Relaxed surfaces of Ti2BN (Pmmm)

Miller indices refer to the conventional cell with roughly a = 3.1 Å, b = 3.0 Å, c = 17.2 Å. A slab's termination, or an adsorbate's site, needn't be the most stable one. Unless it was free, the lattice is the bulk crystal's, which may come from another functional.

A (001) slab (4 B, 4 N and 8 Ti atoms), relaxed in RPBE with the first 8 atoms held:
16
Lattice="3.035 0 0 0 3.1697 0 0 0 29.8406" pbc="T T F"
N 1.518 0 6.081
Ti 0 1.585 6.231
Ti 1.518 0 8.231
N 0 1.585 8.173
Ti 0 1.585 10.23
B 1.518 0 10.976
B 0 0 11.955
Ti 1.518 1.585 12.7
Ti 0 0 14.723
N 1.518 1.585 14.71
Ti 1.518 1.585 16.727
B 0 0 17.464
B 1.518 0 18.472
Ti 0 1.585 19.179
Ti 1.518 0 21.052
N 0 1.585 21.273

A (001) slab with H added as an adsorbate (16 B, 1 H, 16 N and 32 Ti atoms), relaxed in RPBE with the first 32 atoms held:
65
Lattice="0 6.3393 0 -6.07 -3.1697 0 0 0 29.8406" pbc="T T F"
N -4.553 0 6.081
N -1.518 0 6.081
N -4.553 3.17 6.081
N -1.518 3.17 6.081
Ti -3.035 -1.585 6.231
Ti -3.035 1.585 6.231
Ti 0 1.585 6.231
Ti 0 4.755 6.231
N -3.035 -1.585 8.173
Ti -4.553 0 8.231
Ti -1.518 0 8.231
N -3.035 1.585 8.173
N 0 1.585 8.173
Ti -4.553 3.17 8.231
Ti -1.518 3.17 8.231
N 0 4.755 8.173
Ti -3.035 -1.585 10.23
Ti -3.035 1.585 10.23
Ti 0 1.585 10.23
Ti 0 4.755 10.23
B -4.553 0 10.976
B -1.518 0 10.976
B -4.553 3.17 10.976
B -1.518 3.17 10.976
B -3.035 0 11.955
B 0 0 11.955
B -3.035 3.17 11.955
B 0 3.17 11.955
Ti -4.553 -1.585 12.7
Ti -4.553 1.585 12.7
Ti -1.518 1.585 12.7
Ti -1.518 4.755 12.7
N -4.552 -1.585 14.71
Ti -3.035 0 14.718
Ti 0 0.001 14.71
N -4.553 1.585 14.709
N -1.518 1.585 14.71
Ti -3.035 3.17 14.718
Ti 0 3.169 14.71
N -1.517 4.755 14.709
Ti -4.558 -1.585 16.722
Ti -4.556 1.585 16.724
Ti -1.512 1.585 16.722
Ti -1.514 4.755 16.724
B -3.035 0 17.451
B 0 0.011 17.476
B -3.035 3.17 17.451
B 0 3.159 17.476
B -4.553 -0.002 18.469
B -1.517 0.002 18.469
B -4.553 3.172 18.469
B -1.517 3.167 18.469
Ti -3.038 -1.585 19.166
Ti -3.032 1.585 19.166
Ti 0 1.585 19.234
Ti 0 4.755 19.171
Ti -1.562 -0.081 21.012
Ti -4.508 0.081 21.012
Ti -4.508 3.088 21.012
Ti -1.562 3.251 21.012
N -3.054 1.585 21.28
N -3.016 4.755 21.28
N 0 4.755 21.281
N 0 1.585 21.433
H 0 1.585 22.46

A (001) slab with H added as an adsorbate (16 B, 1 H, 16 N and 32 Ti atoms), relaxed in RPBE with the first 32 atoms held:
65
Lattice="0 6.3393 0 -6.07 -3.1697 0 0 0 29.8406" pbc="T T F"
N -4.553 0 6.081
N -1.518 0 6.081
N -4.553 3.17 6.081
N -1.518 3.17 6.081
Ti -3.035 -1.585 6.231
Ti -3.035 1.585 6.231
Ti 0 1.585 6.231
Ti 0 4.755 6.231
N -3.035 -1.585 8.173
Ti -4.553 0 8.231
Ti -1.518 0 8.231
N -3.035 1.585 8.173
N 0 1.585 8.173
Ti -4.553 3.17 8.231
Ti -1.518 3.17 8.231
N 0 4.755 8.173
Ti -3.035 -1.585 10.23
Ti -3.035 1.585 10.23
Ti 0 1.585 10.23
Ti 0 4.755 10.23
B -4.553 0 10.976
B -1.518 0 10.976
B -4.553 3.17 10.976
B -1.518 3.17 10.976
B -3.035 0 11.955
B 0 0 11.955
B -3.035 3.17 11.955
B 0 3.17 11.955
Ti -4.553 -1.585 12.7
Ti -4.553 1.585 12.7
Ti -1.518 1.585 12.7
Ti -1.518 4.755 12.7
N -4.553 -1.585 14.709
Ti -6.069 0 14.714
Ti -3.04 0 14.722
N -4.553 1.585 14.709
N -1.518 1.584 14.705
Ti -6.065 3.17 14.722
Ti -3.036 3.17 14.714
N -1.518 4.756 14.705
Ti -4.553 -1.585 16.73
Ti -4.553 1.585 16.73
Ti -1.518 1.593 16.717
Ti -1.518 4.746 16.717
B -3.035 0 17.448
B 0 0 17.448
B -3.034 3.17 17.484
B -0.001 3.17 17.484
B -1.518 0 18.386
B -4.552 0 18.488
B -4.553 3.17 18.488
B -1.518 3.17 18.481
Ti -3.029 -1.569 19.189
Ti -3.029 1.569 19.189
Ti -0.006 1.569 19.189
Ti -0.006 4.77 19.189
Ti -4.554 0 21.059
Ti -4.551 3.17 21.059
Ti -1.518 3.17 21.104
N -3.025 1.586 21.264
N -0.01 1.586 21.264
N -3.025 4.753 21.264
N -0.01 4.753 21.264
Ti -1.518 0 21.429
H -1.518 0 23.161
